Relaxed point defects in W4Se11In3 (P321)

Each is one defect in a periodic cell, named by the atoms that it adds and removes. Nearby atoms may have rearranged, and its site needn't be the most stable one. Unless it was free, the lattice is the bulk crystal's, which may come from another functional.

One In vacancy (In17Se66W24, charge -1), relaxed in r2SCAN+rVV10:
107
Lattice="10.0106 5.7796 0 0 11.5593 0 0 0 22.3302" pbc="T T T"
Se 6.665 3.851 1.645
Se 1.657 6.732 1.647
Se 4.996 6.744 1.649
Se 3.328 9.63 1.645
Se 4.994 12.518 1.648
Se 10.006 15.408 1.646
Se 1.656 0.966 1.654
Se 3.331 3.85 1.652
Se 8.334 6.741 1.653
Se 6.672 9.63 1.653
Se 9.999 9.629 1.659
Se 8.328 12.518 1.653
W 3.328 1.922 3.305
W 1.66 4.809 3.306
W 5.003 4.816 3.3
W 3.319 7.706 3.299
W 6.665 7.706 3.304
W 9.999 7.703 3.312
W 1.665 10.597 3.299
W 4.997 10.589 3.299
W 8.333 10.595 3.313
W 6.657 13.488 3.302
W 10.001 13.48 3.297
W 8.333 16.368 3.297
Se 4.988 6.749 4.944
Se 0.002 9.627 4.941
Se 4.993 12.509 4.948
Se 1.66 0.96 4.966
Se 3.342 3.851 4.953
Se 6.669 3.852 4.96
Se 1.655 6.733 4.954
Se 8.328 6.728 4.954
Se 3.329 9.631 4.958
Se 6.664 9.63 4.967
Se 10.003 9.629 4.966
Se 8.326 12.533 4.953
Se 5.599 13.546 8.172
Se 8.971 11.517 8.344
Se 2.151 3.89 8.361
Se 5.614 5.99 8.369
Se 8.909 7.742 8.413
Se 2.304 7.845 8.409
Se 9.056 15.571 8.36
Se 5.424 10.141 9.424
Se 2.7 11.699 9.434
In 4.508 3.857 9.485
In 7.769 13.543 9.474
In 1.166 5.877 9.749
In 7.803 5.808 9.778
In 1.029 2.087 9.92
In 4.453 7.749 9.908
In 1.138 9.65 9.914
In 7.946 9.661 9.905
In 4.293 11.316 11.675
In 7.835 13.426 12.248
In 4.376 3.857 12.26
In 1.083 5.73 12.552
In 7.764 5.745 12.569
In 0.987 1.908 12.669
In 4.356 7.531 12.658
In 1.001 9.462 12.664
In 7.822 9.53 12.653
Se 5.406 13.201 13.168
Se 5.4 9.71 13.602
Se 2.353 11.462 13.618
Se 2.284 3.815 13.876
Se 5.537 5.576 13.911
Se 8.836 11.597 13.872
Se 8.726 15.285 13.916
Se 2.156 7.592 14.069
Se 8.814 7.6 14.111
Se 0.028 1.93 17.398
Se 1.678 4.825 17.388
Se 5.01 4.811 17.394
Se 8.353 4.829 17.386
Se 0.015 7.708 17.377
Se 3.364 7.707 17.394
Se 6.685 7.706 17.383
Se 1.682 10.594 17.38
Se 5.017 10.599 17.38
Se 8.352 10.587 17.386
Se 3.35 13.487 17.379
Se 6.689 13.487 17.371
W 0.016 3.857 19.043
W 3.346 3.851 19.041
W 1.684 6.748 19.037
W 5.025 6.74 19.045
W 8.358 6.749 19.039
W 0.013 9.634 19.033
W 3.353 9.635 19.038
W 6.684 9.632 19.038
W 1.69 12.519 19.041
W 5.022 12.525 19.032
W 8.357 12.522 19.028
W 6.688 15.411 19.034
Se 0.019 1.927 20.694
Se 1.681 4.823 20.694
Se 5.02 4.811 20.693
Se 0.01 7.708 20.685
Se 3.353 7.708 20.693
Se 6.69 7.708 20.694
Se 1.68 10.592 20.69
Se 5.018 10.601 20.689
Se 8.353 10.599 20.689
Se 3.355 13.484 20.691
Se 6.692 13.485 20.683
Se 8.356 16.378 20.687

One In vacancy (In17Se66W24, charge -3), relaxed in r2SCAN+rVV10:
107
Lattice="10.0106 5.7796 0 0 11.5593 0 0 0 22.3302" pbc="T T T"
Se 3.336 3.838 1.694
Se 1.659 6.725 1.689
Se 4.996 6.736 1.693
Se 8.335 6.731 1.693
Se 0 9.622 1.689
Se 3.33 9.623 1.692
Se 6.671 9.622 1.696
Se 10 9.619 1.698
Se 1.659 12.516 1.697
Se 4.994 12.507 1.693
Se 8.329 12.511 1.695
Se 6.666 15.4 1.687
W 1.661 4.798 3.344
W 5.005 4.807 3.346
W 3.321 7.697 3.344
W 6.665 7.698 3.348
W 1.666 10.59 3.348
W 4.999 10.579 3.348
W 6.657 13.479 3.347
W 10.003 13.473 3.341
W 8.334 16.357 3.339
W 10 7.694 3.353
W 8.333 10.586 3.354
W 3.329 13.471 3.351
Se 3.342 3.843 5.001
Se 1.654 6.72 4.995
Se 4.991 6.74 4.998
Se 8.328 6.716 4.997
Se 0.002 9.62 4.995
Se 3.33 9.621 5.012
Se 6.668 9.62 5.016
Se 10.005 9.621 5.011
Se 1.66 12.512 5.016
Se 4.995 12.501 5.002
Se 8.327 12.523 5
Se 6.669 15.401 5.011
Se 5.561 13.526 8.212
Se 2.223 7.72 8.363
Se 8.878 7.701 8.374
Se 2.199 3.845 8.461
Se 5.532 5.799 8.452
Se 8.896 11.553 8.458
Se 8.892 15.4 8.453
Se 5.396 9.932 8.832
Se 2.514 11.573 8.802
In 4.496 3.701 9.75
In 1.071 1.882 9.795
In 1.125 5.811 9.78
In 7.771 5.779 9.774
In 4.435 7.76 9.78
In 7.751 9.597 9.786
In 1.136 9.653 9.771
In 7.597 13.454 9.751
In 4.53 11.797 11.297
In 4.405 7.744 12.545
In 1.115 9.619 12.537
In 1.054 1.884 12.567
In 4.484 3.735 12.567
In 1.108 5.805 12.558
In 7.764 5.77 12.575
In 7.754 9.595 12.558
In 7.603 13.462 12.577
Se 5.393 9.898 13.531
Se 2.475 11.544 13.555
Se 2.204 3.844 13.882
Se 5.52 5.805 13.896
Se 8.881 11.569 13.887
Se 8.891 15.383 13.896
Se 2.196 7.707 13.979
Se 8.852 7.688 13.989
Se 5.526 13.516 14.08
Se 0.02 7.7 17.347
Se 6.693 7.703 17.345
Se 1.687 10.589 17.337
Se 5.028 10.595 17.339
Se 3.359 13.482 17.339
Se 0.033 1.924 17.358
Se 1.685 4.821 17.357
Se 5.022 4.802 17.352
Se 3.371 7.698 17.356
Se 8.36 10.584 17.358
Se 6.712 13.48 17.35
Se 8.358 16.382 17.353
W 0.024 3.849 19.013
W 3.355 3.846 19.006
W 1.692 6.744 19.009
W 5.034 6.733 19.009
W 8.365 6.746 19.007
W 0.021 9.629 19.001
W 3.36 9.632 18.999
W 6.69 9.627 19.007
W 1.698 12.512 19.004
W 5.033 12.521 18.997
W 8.368 12.514 19.013
W 6.696 15.403 19.006
Se 0.029 1.919 20.66
Se 1.69 4.816 20.663
Se 5.025 4.806 20.66
Se 0.022 7.707 20.66
Se 3.364 7.706 20.657
Se 6.695 7.703 20.661
Se 1.69 10.587 20.654
Se 5.023 10.597 20.654
Se 8.36 10.587 20.664
Se 3.363 13.478 20.654
Se 6.696 13.479 20.66
Se 8.363 16.374 20.656

One In vacancy (In17Se66W24, charge -2, atomic moments summing to 0.6 μB), relaxed in r2SCAN+rVV10:
107
Lattice="10.0106 5.7796 0 0 11.5593 0 0 0 22.3302" pbc="T T T"
Se 3.335 3.829 1.664
Se 1.66 6.714 1.659
Se 4.998 6.725 1.662
Se 8.337 6.72 1.665
Se -0.001 9.611 1.659
Se 3.332 9.613 1.66
Se 6.673 9.612 1.666
Se 10.002 9.609 1.669
Se 1.661 12.506 1.667
Se 4.996 12.498 1.662
Se 8.331 12.5 1.665
Se 6.667 15.39 1.659
W 1.663 4.789 3.315
W 5.005 4.797 3.314
W 3.323 7.687 3.312
W 6.667 7.687 3.316
W 10.002 7.684 3.323
W 1.667 10.578 3.314
W 5 10.571 3.315
W 8.335 10.576 3.323
W 3.331 13.462 3.319
W 6.659 13.468 3.316
W 10.004 13.462 3.31
W 8.335 16.347 3.311
Se 3.343 3.832 4.968
Se 1.657 6.712 4.964
Se 4.991 6.73 4.961
Se 8.33 6.708 4.966
Se 0.004 9.608 4.959
Se 3.332 9.611 4.975
Se 6.669 9.61 4.981
Se 10.006 9.61 4.979
Se 1.662 12.501 4.981
Se 4.997 12.492 4.969
Se 8.329 12.512 4.966
Se 6.669 15.39 4.977
Se 5.534 13.498 8.29
Se 2.17 3.886 8.415
Se 5.56 5.874 8.406
Se 8.864 7.726 8.379
Se 2.24 7.776 8.38
Se 8.915 11.557 8.41
Se 8.927 15.493 8.389
Se 5.376 10.034 9.114
Se 2.582 11.627 9.106
In 7.682 13.517 9.649
In 4.48 3.802 9.663
In 1.027 1.991 9.832
In 1.127 5.848 9.777
In 7.77 5.808 9.781
In 4.426 7.749 9.833
In 1.102 9.649 9.822
In 7.822 9.636 9.83
In 4.43 11.622 11.469
In 7.736 13.5 12.448
In 4.45 3.843 12.461
In 1.013 1.947 12.594
In 1.092 5.798 12.57
In 7.764 5.799 12.583
In 4.374 7.667 12.592
In 1.063 9.562 12.579
In 7.794 9.604 12.591
Se 5.384 9.856 13.505
Se 2.427 11.54 13.513
Se 5.466 13.36 13.656
Se 2.237 3.861 13.896
Se 5.538 5.757 13.941
Se 8.859 11.608 13.9
Se 8.837 15.397 13.932
Se 2.178 7.685 14.029
Se 8.836 7.692 14.045
Se 0.037 1.919 17.385
Se 1.688 4.816 17.381
Se 5.022 4.799 17.38
Se 0.025 7.698 17.367
Se 3.375 7.695 17.383
Se 6.696 7.697 17.372
Se 1.692 10.585 17.365
Se 5.029 10.589 17.365
Se 8.363 10.578 17.378
Se 3.361 13.478 17.365
Se 6.704 13.478 17.362
Se 8.362 16.379 17.379
W 0.026 3.846 19.035
W 3.357 3.841 19.031
W 1.695 6.739 19.03
W 5.036 6.729 19.034
W 8.369 6.741 19.032
W 0.024 9.625 19.024
W 3.364 9.626 19.025
W 6.694 9.622 19.029
W 1.701 12.509 19.029
W 5.034 12.516 19.019
W 8.368 12.512 19.023
W 6.698 15.4 19.027
Se 0.031 1.917 20.685
Se 1.692 4.813 20.686
Se 5.029 4.801 20.684
Se 0.021 7.7 20.678
Se 3.365 7.7 20.682
Se 6.699 7.699 20.686
Se 1.692 10.583 20.679
Se 5.028 10.592 20.678
Se 8.363 10.588 20.681
Se 3.366 13.474 20.68
Se 6.701 13.474 20.676
Se 8.366 16.368 20.679

One W vacancy (In18Se66W23, charge +2), loosely relaxed in r2SCAN+rVV10:
107
Lattice="10.0106 5.7796 0 0 11.5593 0 0 0 22.3302" pbc="T T T"
Se 3.316 3.836 1.626
Se 0.037 3.916 1.633
Se 4.985 6.727 1.614
Se 1.672 6.81 1.592
Se 3.379 9.645 1.594
Se 0.013 9.68 1.633
Se 5.039 12.468 1.599
Se 8.342 12.563 1.599
Se 6.619 15.36 1.608
Se 1.65 1.019 1.719
Se 8.318 6.663 1.667
Se 6.747 9.586 1.653
W 4.981 4.796 3.273
W 1.676 4.913 3.258
W 6.64 7.626 3.295
W -0.001 7.737 3.264
W 3.332 7.735 3.265
W 1.751 10.579 3.288
W 5.034 10.569 3.282
W 8.4 10.672 3.261
W 3.401 13.434 3.254
W 6.658 13.461 3.28
W 8.257 16.323 3.255
Se 1.609 0.977 4.848
Se 3.31 3.832 4.896
Se 0.068 3.898 4.86
Se 4.96 6.724 4.933
Se 8.269 6.655 4.914
Se 1.668 6.8 4.928
Se 6.761 9.597 4.907
Se 0.003 9.671 4.903
Se 8.357 12.555 4.937
Se 6.629 15.373 4.946
Se 3.385 9.627 4.963
Se 5.013 12.472 4.954
Se 2.219 11.573 8.349
Se 2.221 3.867 8.392
Se 5.562 5.778 8.39
Se 2.231 7.717 8.392
Se 8.891 7.713 8.374
Se 5.554 9.634 8.382
Se 8.9 11.559 8.382
Se 5.563 13.499 8.396
Se 8.881 15.41 8.387
In 1.102 1.932 9.74
In 1.107 9.649 9.736
In 7.785 9.633 9.748
In 4.434 11.56 9.74
In 4.445 3.86 9.766
In 1.107 5.788 9.759
In 7.787 5.785 9.756
In 4.454 7.705 9.761
In 7.786 13.477 9.764
In 1.112 1.928 12.528
In 4.451 3.856 12.55
In 1.111 5.787 12.542
In 7.785 5.78 12.541
In 4.45 7.705 12.544
In 1.112 9.641 12.526
In 7.788 9.638 12.533
In 4.443 11.56 12.531
In 7.784 13.483 12.546
Se 2.222 3.853 13.901
Se 5.565 5.787 13.914
Se 2.219 7.72 13.901
Se 8.897 7.711 13.898
Se 5.564 9.638 13.898
Se 2.223 11.567 13.899
Se 8.901 11.563 13.91
Se 5.555 13.482 13.907
Se 8.905 15.412 13.901
Se 0.011 1.926 17.428
Se 1.669 4.824 17.429
Se 5.004 4.809 17.435
Se 8.34 4.821 17.43
Se 0.003 7.704 17.427
Se 3.349 7.705 17.434
Se 6.677 7.705 17.424
Se 1.668 10.588 17.432
Se 5.006 10.601 17.437
Se 8.341 10.588 17.431
Se 3.34 13.485 17.424
Se 6.686 13.483 17.434
W 3.335 3.85 19.079
W 0.007 3.853 19.079
W 1.676 6.743 19.082
W 5.016 6.74 19.083
W 8.35 6.744 19.077
W 3.341 9.632 19.083
W 6.679 9.627 19.083
W 1.674 12.518 19.077
W 5.01 12.527 19.081
W 8.352 12.515 19.083
W 6.68 15.408 19.082
W 10.01 15.412 19.079
Se 0.005 1.926 20.726
Se 1.667 4.816 20.73
Se 5.004 4.81 20.726
Se 8.344 4.821 20.73
Se 0.005 7.708 20.726
Se 3.345 7.705 20.729
Se 6.685 7.7 20.729
Se 1.668 10.597 20.729
Se 5.009 10.598 20.726
Se 8.353 10.588 20.73
Se 3.336 13.484 20.73
Se 6.681 13.483 20.728

One W vacancy (In18Se66W23, charge -2), relaxed in r2SCAN+rVV10:
107
Lattice="10.0106 5.7796 0 0 11.5593 0 0 0 22.3302" pbc="T T T"
Se 3.309 3.822 1.629
Se 6.641 3.844 1.637
Se 0.001 3.94 1.647
Se 4.936 6.709 1.61
Se 1.658 6.778 1.635
Se 3.394 9.62 1.619
Se 0.013 9.694 1.646
Se 5.046 12.478 1.622
Se 8.347 12.603 1.605
Se 8.271 6.705 1.67
Se 6.788 9.571 1.7
Se 1.696 12.511 1.655
W 1.687 4.84 3.273
W 4.958 4.804 3.282
W 6.608 7.552 3.287
W 3.33 7.718 3.282
W 1.75 10.611 3.278
W 5.05 10.564 3.284
W 8.455 10.736 3.289
W 3.367 13.433 3.272
W 6.669 13.481 3.282
W 9.998 13.54 3.282
W 8.308 16.344 3.292
Se 1.671 0.974 4.871
Se 3.309 3.819 4.918
Se 6.632 3.837 4.937
Se 8.236 6.678 4.941
Se 1.653 6.765 4.92
Se 6.792 9.572 4.872
Se 0.024 9.692 4.92
Se 10.007 9.715 4.918
Se 5.037 12.476 4.935
Se 4.927 6.708 4.954
Se 3.39 9.622 4.95
Se 8.343 12.616 4.96
Se 8.883 7.709 8.336
Se 2.224 11.566 8.274
Se 2.223 3.873 8.372
Se 5.562 5.772 8.368
Se 2.235 7.719 8.374
Se 5.556 9.636 8.357
Se 8.902 11.559 8.354
Se 5.571 13.495 8.386
Se 8.891 15.405 8.379
In 1.106 1.914 9.68
In 4.445 3.856 9.74
In 1.105 5.793 9.729
In 7.786 5.783 9.721
In 4.459 7.706 9.727
In 7.79 9.633 9.711
In 1.129 9.667 9.707
In 4.416 11.556 9.704
In 7.795 13.471 9.745
In 1.115 1.918 12.468
In 4.447 3.853 12.517
In 1.104 5.78 12.508
In 7.777 5.776 12.504
In 4.449 7.701 12.508
In 1.11 9.632 12.491
In 7.793 9.635 12.493
In 4.44 11.556 12.491
In 7.779 13.483 12.522
Se 2.214 3.843 13.87
Se 5.56 5.784 13.893
Se 2.218 7.707 13.877
Se 8.905 7.704 13.861
Se 5.569 9.634 13.867
Se 2.217 11.567 13.87
Se 8.897 11.559 13.89
Se 5.547 13.478 13.887
Se 8.904 15.416 13.88
Se 1.668 4.821 17.448
Se 8.343 4.825 17.448
Se 0.004 7.706 17.443
Se 3.349 7.706 17.45
Se 6.679 7.705 17.442
Se 1.668 10.591 17.448
Se 8.343 10.588 17.45
Se 3.339 13.484 17.442
Se 0.01 1.927 17.452
Se 5.004 4.808 17.45
Se 5.006 10.602 17.451
Se 6.686 13.485 17.45
W 3.335 3.849 19.097
W 0.004 3.854 19.102
W 1.674 6.744 19.097
W 5.015 6.739 19.098
W 8.346 6.746 19.101
W 0.001 9.634 19.097
W 3.34 9.634 19.1
W 6.677 9.629 19.098
W 1.677 12.518 19.1
W 5.009 12.527 19.099
W 8.351 12.517 19.099
W 6.68 15.413 19.099
Se 0.007 1.926 20.757
Se 1.669 4.819 20.758
Se 5.007 4.812 20.752
Se 8.344 4.822 20.758
Se 0.005 7.708 20.751
Se 3.344 7.705 20.75
Se 6.679 7.704 20.759
Se 1.671 10.597 20.759
Se 5.011 10.597 20.753
Se 8.347 10.593 20.759
Se 3.338 13.483 20.758
Se 6.681 13.486 20.751

One W vacancy (In18Se66W23, charge -4), relaxed in r2SCAN+rVV10:
107
Lattice="10.0106 5.7796 0 0 11.5593 0 0 0 22.3302" pbc="T T T"
Se 5.105 12.483 1.513
Se 6.635 3.866 1.62
Se 8.274 6.74 1.622
Se 1.66 6.842 1.615
Se 4.988 6.831 1.63
Se 6.728 9.648 1.618
Se 3.328 9.714 1.641
Se 8.377 12.511 1.612
Se 9.969 15.436 1.635
Se 1.625 0.968 1.712
Se 0.105 3.816 1.712
Se 3.346 3.973 1.653
W 6.688 13.474 3.234
W 8.283 4.828 3.283
W 5.017 4.902 3.262
W 1.762 4.978 3.302
W 9.933 7.586 3.311
W 3.31 7.791 3.286
W 6.656 7.751 3.289
W 1.626 10.596 3.293
W 5.06 10.623 3.251
W 8.378 10.607 3.282
W 9.987 13.516 3.282
Se 4.872 12.621 4.701
Se 0.086 3.83 4.896
Se 6.617 3.84 4.912
Se 3.328 3.97 4.9
Se 4.976 6.815 4.932
Se 3.343 9.721 4.931
Se 6.71 9.674 4.936
Se 8.332 12.536 4.927
Se 9.964 15.43 4.934
Se 1.532 0.937 4.966
Se 8.243 6.723 4.965
Se 1.647 6.858 4.961
Se 5.732 13.107 7.784
Se 5.588 5.651 8.349
Se 2.334 3.756 8.358
Se 8.951 7.602 8.445
Se 5.607 9.426 8.39
Se 9.077 11.409 8.386
Se 2.208 11.47 8.359
Se 8.902 15.346 8.394
Se 2.284 7.595 8.486
In 4.547 11.528 9.517
In 7.68 13.332 9.54
In 4.731 3.418 9.611
In 1.203 1.89 9.748
In 1.124 9.545 9.739
In 7.832 9.571 9.73
In 7.753 5.687 9.769
In 4.519 7.504 9.834
In 1.265 5.602 9.857
In 4.158 4.309 12.332
In 4.458 11.703 12.318
In 7.627 13.519 12.34
In 1.128 1.97 12.535
In 1.094 9.605 12.496
In 7.753 9.644 12.51
In 1.016 5.734 12.625
In 7.684 5.783 12.557
In 4.467 7.696 12.6
Se 5.38 13.738 13.646
Se 5.506 9.784 13.821
Se 2.265 11.542 13.792
Se 8.855 15.365 13.803
Se 2.191 7.702 13.911
Se 8.885 7.708 13.862
Se 8.713 11.655 13.874
Se 2.084 3.831 14.072
Se 5.602 5.891 14.099
Se 0.018 1.936 17.466
Se 3.345 1.936 17.465
Se 1.673 4.834 17.475
Se 5.004 4.815 17.471
Se 8.347 4.831 17.461
Se 0.008 7.713 17.462
Se 3.352 7.713 17.47
Se 6.681 7.717 17.461
Se 1.675 10.601 17.463
Se 5.011 10.612 17.466
Se 8.348 10.597 17.469
Se 6.684 13.491 17.458
W 1.679 0.968 19.12
W 0.014 3.859 19.121
W 3.339 3.862 19.126
W 6.682 3.857 19.112
W 5.019 6.746 19.118
W 1.678 6.753 19.124
W 8.354 6.756 19.115
W 0.007 9.643 19.114
W 3.348 9.644 19.116
W 6.676 9.642 19.12
W 5.018 12.533 19.121
W 8.349 12.531 19.116
Se 0.013 1.931 20.781
Se 3.345 1.934 20.78
Se 1.677 4.827 20.786
Se 5.012 4.821 20.778
Se 8.349 4.827 20.768
Se 0.005 7.718 20.769
Se 3.351 7.716 20.774
Se 6.683 7.714 20.77
Se 1.674 10.605 20.777
Se 5.012 10.611 20.781
Se 8.351 10.602 20.774
Se 6.682 13.493 20.778

One W vacancy (In18Se66W23, charge -6), relaxed in r2SCAN+rVV10:
107
Lattice="10.0106 5.7796 0 0 11.5593 0 0 0 22.3302" pbc="T T T"
Se 6.598 3.882 1.625
Se 8.26 6.747 1.606
Se 1.657 6.841 1.611
Se 4.976 6.847 1.619
Se 3.314 9.726 1.632
Se 6.717 9.654 1.603
Se 5.078 12.505 1.561
Se 8.371 12.522 1.596
Se 9.936 15.424 1.605
Se 1.592 0.951 1.653
Se 0.072 3.842 1.674
Se 3.339 3.926 1.715
W 5.061 10.602 3.244
W 6.716 13.496 3.228
W 8.272 4.833 3.266
W 1.713 4.968 3.288
W 4.986 4.952 3.281
W 9.918 7.634 3.274
W 3.308 7.805 3.278
W 6.648 7.769 3.277
W 1.573 10.6 3.26
W 8.366 10.616 3.265
W 9.975 13.519 3.267
Se 4.858 12.657 4.659
Se 1.564 0.96 4.871
Se 0.057 3.843 4.885
Se 6.609 3.86 4.899
Se 3.336 4.033 4.93
Se 8.254 6.738 4.939
Se 1.64 6.859 4.945
Se 4.976 6.86 4.943
Se 3.32 9.747 4.904
Se 6.706 9.684 4.929
Se 8.334 12.54 4.916
Se 9.942 15.431 4.924
Se 5.696 12.964 7.499
Se 2.184 3.779 8.214
Se 5.558 5.501 8.442
Se 5.615 9.303 8.375
Se 2.205 11.429 8.352
Se 9.024 11.387 8.381
Se 8.864 15.288 8.443
Se 8.889 7.497 8.526
Se 2.291 7.593 8.55
In 4.619 11.496 9.423
In 4.527 3.182 9.512
In 7.492 13.26 9.501
In 1.214 1.88 9.696
In 7.815 9.541 9.742
In 1.206 5.58 9.826
In 1.086 9.542 9.772
In 7.714 5.582 9.881
In 4.536 7.417 9.882
In 4.298 4.357 12.242
In 4.551 11.785 12.21
In 7.848 13.601 12.316
In 1.187 1.99 12.478
In 1.126 9.665 12.529
In 7.785 9.684 12.519
In 1.077 5.742 12.604
In 4.553 7.728 12.64
In 7.726 5.763 12.686
Se 5.527 13.787 13.554
Se 5.538 9.866 13.82
Se 2.373 11.597 13.756
Se 2.236 7.722 13.889
Se 8.957 7.76 13.858
Se 8.805 11.664 13.886
Se 2.221 3.846 13.981
Se 8.979 15.424 13.984
Se 5.646 5.97 14.216
Se 0.009 1.936 17.483
Se 3.337 1.934 17.485
Se 1.666 4.831 17.486
Se 4.996 4.814 17.492
Se 8.334 4.833 17.486
Se -0.001 7.713 17.48
Se 3.345 7.715 17.489
Se 6.674 7.72 17.483
Se 1.667 10.602 17.478
Se 5.003 10.612 17.485
Se 8.339 10.596 17.492
Se 6.675 13.491 17.476
W 1.665 0.965 19.139
W 0.011 3.858 19.139
W 3.328 3.863 19.144
W 6.669 3.854 19.136
W 1.67 6.749 19.139
W 5.011 6.745 19.137
W 8.349 6.759 19.138
W 0 9.644 19.132
W 3.339 9.648 19.136
W 6.663 9.644 19.143
W 5.013 12.531 19.142
W 8.339 12.534 19.136
Se 0.006 1.93 20.807
Se 3.334 1.932 20.798
Se 1.672 4.828 20.811
Se 4.997 4.821 20.805
Se 8.34 4.827 20.793
Se -0.001 7.718 20.788
Se 3.341 7.716 20.796
Se 6.675 7.715 20.794
Se 1.662 10.606 20.803
Se 5.004 10.615 20.81
Se 8.345 10.602 20.795
Se 6.672 13.488 20.808

One W vacancy (In18Se66W23, charge +1, atomic moments summing to 0.6 μB), loosely relaxed in r2SCAN+rVV10:
107
Lattice="10.0106 5.7796 0 0 11.5593 0 0 0 22.3302" pbc="T T T"
Se 3.308 3.827 1.63
Se 4.992 6.724 1.623
Se 1.662 6.794 1.593
Se 3.397 9.625 1.58
Se 0.013 9.686 1.628
Se 1.749 12.531 1.622
Se 5.069 12.455 1.59
Se 8.348 12.556 1.604
Se 6.616 15.362 1.616
Se 0.021 3.87 1.674
Se 8.327 6.677 1.681
Se 6.759 9.573 1.685
W 8.254 4.8 3.239
W 3.421 13.408 3.235
W 4.969 4.793 3.276
W 1.65 4.899 3.27
W 6.627 7.613 3.346
W 3.323 7.727 3.259
W 1.77 10.581 3.262
W 5.034 10.562 3.283
W 8.394 10.683 3.29
W 6.666 13.457 3.279
W 10.006 13.519 3.264
Se 1.633 0.974 4.808
Se 3.295 3.812 4.887
Se 0.043 3.91 4.9
Se 4.919 6.715 4.943
Se 1.654 6.798 4.927
Se 6.75 9.606 4.931
Se 0.009 9.702 4.877
Se 5.025 12.467 4.95
Se 6.631 15.386 4.937
Se 8.223 6.682 4.963
Se 3.379 9.62 4.953
Se 8.357 12.578 4.951
Se 2.22 3.873 8.395
Se 5.557 5.784 8.389
Se 2.223 7.715 8.397
Se 8.893 7.715 8.38
Se 5.556 9.641 8.387
Se 2.217 11.574 8.356
Se 8.892 11.562 8.389
Se 5.562 13.499 8.396
Se 8.891 15.418 8.388
In 1.104 1.934 9.742
In 7.783 5.787 9.749
In 1.109 9.651 9.744
In 4.433 11.564 9.744
In 4.444 3.862 9.763
In 1.099 5.787 9.763
In 4.449 7.71 9.757
In 7.784 9.633 9.755
In 7.786 13.488 9.763
In 1.107 1.927 12.523
In 4.445 3.863 12.54
In 1.109 5.79 12.542
In 7.785 5.783 12.529
In 4.446 7.707 12.537
In 1.105 9.648 12.526
In 7.781 9.644 12.536
In 4.442 11.565 12.528
In 7.779 13.481 12.543
Se 2.217 3.852 13.893
Se 5.567 5.79 13.901
Se 2.216 7.726 13.894
Se 8.892 7.716 13.89
Se 5.555 9.638 13.894
Se 2.224 11.572 13.895
Se 8.901 11.567 13.908
Se 5.549 13.493 13.898
Se 8.895 15.412 13.894
Se 0.014 1.925 17.429
Se 1.671 4.822 17.43
Se 5.007 4.807 17.431
Se 8.344 4.822 17.43
Se 0.007 7.706 17.423
Se 3.351 7.705 17.431
Se 6.68 7.703 17.422
Se 1.671 10.588 17.43
Se 5.009 10.601 17.43
Se 8.345 10.588 17.429
Se 3.344 13.484 17.422
Se 6.688 13.484 17.43
W 3.338 3.849 19.08
W 0.006 3.85 19.081
W 1.677 6.745 19.08
W 5.016 6.737 19.08
W 8.351 6.746 19.08
W 0.002 9.632 19.08
W 3.345 9.632 19.082
W 6.68 9.627 19.078
W 1.68 12.518 19.079
W 5.014 12.524 19.08
W 8.354 12.517 19.079
W 6.682 15.41 19.082
Se 0.01 1.924 20.732
Se 1.671 4.818 20.731
Se 5.008 4.81 20.73
Se 8.347 4.82 20.733
Se 0.007 7.707 20.728
Se 3.348 7.703 20.73
Se 6.682 7.703 20.731
Se 1.674 10.595 20.731
Se 5.015 10.596 20.728
Se 8.348 10.59 20.731
Se 3.343 13.482 20.732
Se 6.685 13.483 20.728
